Relaxed crystal structures

SrPbGeSe4 (Ama2), relaxed in r2SCAN+rVV10:
{"group": "Ama2", "cell": {"a": 10.32, "b": 10.341, "c": 7.43}, "sites": [["Sr", "4a", 0, 0, 0.03], ["Pb", "4b", 0.25, 0.1934, 0.4661], ["Ge", "4b", 0.25, 0.2814, 1.0031], ["Se", "4b", 0.25, 0.0835, 0.8436], ["Se", "4b", 0.25, 0.4474, 0.7829], ["Se", "8c", 0.0604, 0.2863, 0.1817]]}

SrSnGeSe4 (Ama2), relaxed in r2SCAN+rVV10:
{"group": "Ama2", "cell": {"a": 10.314, "b": 10.187, "c": 7.411}, "sites": [["Sr", "4a", 0, 0, 0.03], ["Sn", "4b", 0.25, 0.2019, 0.4639], ["Ge", "4b", 0.25, 0.2855, 1.0082], ["Se", "4b", 0.25, 0.0886, 0.8408], ["Se", "4b", 0.25, 0.4613, 0.7977], ["Se", "8c", 0.061, 0.286, 0.1891]]}

SrSn2Se4 (Ama2), relaxed in r2SCAN:
{"group": "Ama2", "cell": {"a": 10.655, "b": 10.577, "c": 7.584}, "sites": [["Sr", "4a", 0, 0, 0.03], ["Sn", "4b", 0.25, 0.1918, 0.4644], ["Sn", "4b", 0.25, 0.2811, 0.0115], ["Se", "4b", 0.25, 0.0737, 0.8438], ["Se", "4b", 0.25, 0.4621, 0.7917], ["Se", "8c", 0.0589, 0.2721, 0.2136]]}

SrSnGeSe4 (Ama2), relaxed in r2SCAN+rVV10:
{"group": "Ama2", "cell": {"a": 9.814, "b": 10.237, "c": 7.678}, "sites": [["Sn", "4a", 0, 0, 0.02], ["Sr", "4b", 0.25, 0.2094, 0.4396], ["Ge", "4b", 0.25, 0.2628, 0.9451], ["Se", "4b", 0.25, 0.0613, 0.7926], ["Se", "4b", 0.25, 0.4383, 0.741], ["Se", "8c", 0.0544, 0.2773, 0.1224]]}

SrGaSbSe4 (Ama2), relaxed in r2SCAN+rVV10:
{"group": "Ama2", "cell": {"a": 10.537, "b": 10.285, "c": 7.299}, "sites": [["Sr", "4a", 0, 0, 0.03], ["Sb", "4b", 0.25, 0.1861, 0.457], ["Ga", "4b", 0.25, 0.2761, 0.0197], ["Se", "4b", 0.25, 0.0809, 0.8442], ["Se", "4b", 0.25, 0.4547, 0.807], ["Se", "8c", 0.0668, 0.2709, 0.2241]]}

SrSnGeSe3S (Ama2), relaxed in r2SCAN+rVV10:
{"group": "Ama2", "cell": {"a": 10.112, "b": 10.169, "c": 7.307}, "sites": [["Sr", "4a", 0, 0, 0.03], ["Sn", "4b", 0.25, 0.1967, 0.4886], ["Ge", "4b", 0.25, 0.2831, 0.0182], ["S", "4b", 0.25, 0.0958, 0.8606], ["Se", "4b", 0.25, 0.4603, 0.8077], ["Se", "8c", 0.0584, 0.285, 0.2014]]}

SrSnGeSe3S (Ama2), relaxed in r2SCAN:
{"group": "Ama2", "cell": {"a": 10.303, "b": 10.295, "c": 7.379}, "sites": [["Sr", "4a", 0, 0, 0.03], ["Sn", "4b", 0.25, 0.1892, 0.4761], ["Ge", "4b", 0.25, 0.2794, 0.0193], ["S", "4b", 0.25, 0.0936, 0.8688], ["Se", "4b", 0.25, 0.4511, 0.8043], ["Se", "8c", 0.0637, 0.2806, 0.2068]]}

SrSnGeSe3S (Cc), relaxed in r2SCAN+rVV10:
{"group": "Cc", "cell": {"a": 7.464, "b": 10.088, "c": 9.934, "beta": 91.31}, "sites": [["Sr", "4a", 0, 0.011, 0], ["Sn", "4a", 0.0263, 0.3004, 0.7236], ["Ge", "4a", 0.018, 0.2887, 0.2629], ["S", "4a", 0.1714, 0.0993, 0.2578], ["Se", "4a", 0.2199, 0.469, 0.2476], ["Se", "4a", 0.3305, 0.2077, 0.5699], ["Se", "4a", 0.3525, 0.2058, 0.9633]]}

SrSnGeSe3S (P21/m), relaxed in r2SCAN+rVV10:
{"group": "P2_1/m", "cell": {"a": 6.139, "b": 7.033, "c": 8.927, "beta": 87.45}, "sites": [["Sr", "2e", 0.8689, 0.25, 0.1358], ["Sn", "2e", 0.3029, 0.25, 0.4614], ["Ge", "2e", 0.1834, 0.75, 0.2882], ["S", "2e", 0.1299, 0.75, 0.5376], ["Se", "2e", 0.8601, 0.75, 0.1641], ["Se", "4f", 0.3552, 0.0304, 0.2056]]}

SrSnGeSe3S (P21/m), relaxed in r2SCAN+rVV10:
{"group": "P2_1/m", "cell": {"a": 6.974, "b": 6.845, "c": 8.238, "beta": 107.32}, "sites": [["Sr", "2e", 0.7475, 0.25, 0.0575], ["Sn", "2e", 0.7281, 0.25, 0.5447], ["Ge", "2e", 0.2667, 0.25, 0.1991], ["S", "2e", 0.1024, 0.25, 0.9277], ["Se", "2e", 0.0849, 0.25, 0.3962], ["Se", "4f", 0.5064, 0.9931, 0.2683]]}

SrSnGeSe4 (Cc), relaxed in r2SCAN+rVV10:
{"group": "Cc", "cell": {"a": 7.596, "b": 10.117, "c": 10.06, "beta": 91.94}, "sites": [["Sr", "4a", 0, 0.0119, 0], ["Sn", "4a", 0.0486, 0.2964, 0.7205], ["Ge", "4a", 0.0307, 0.2904, 0.2654], ["Se", "4a", 0.1937, 0.0915, 0.2598], ["Se", "4a", 0.2297, 0.4705, 0.2469], ["Se", "4a", 0.3454, 0.2067, 0.5727], ["Se", "4a", 0.3706, 0.2042, 0.9642]]}

SrSnGeSe4 (P21), relaxed in r2SCAN+rVV10:
{"group": "P2_1", "cell": {"a": 6.9, "b": 7.136, "c": 8.593, "beta": 108.14}, "sites": [["Sr", "2a", 0.7653, 0.25, 0.5686], ["Sn", "2a", 0.7395, 0.1363, 0.0643], ["Ge", "2a", 0.2916, 0.2293, 0.2088], ["Se", "2a", 0.1049, 0.2713, 0.9277], ["Se", "2a", 0.0692, 0.1773, 0.3672], ["Se", "2a", 0.5185, 0.9758, 0.2657], ["Se", "2a", 0.4946, 0.4946, 0.2791]]}
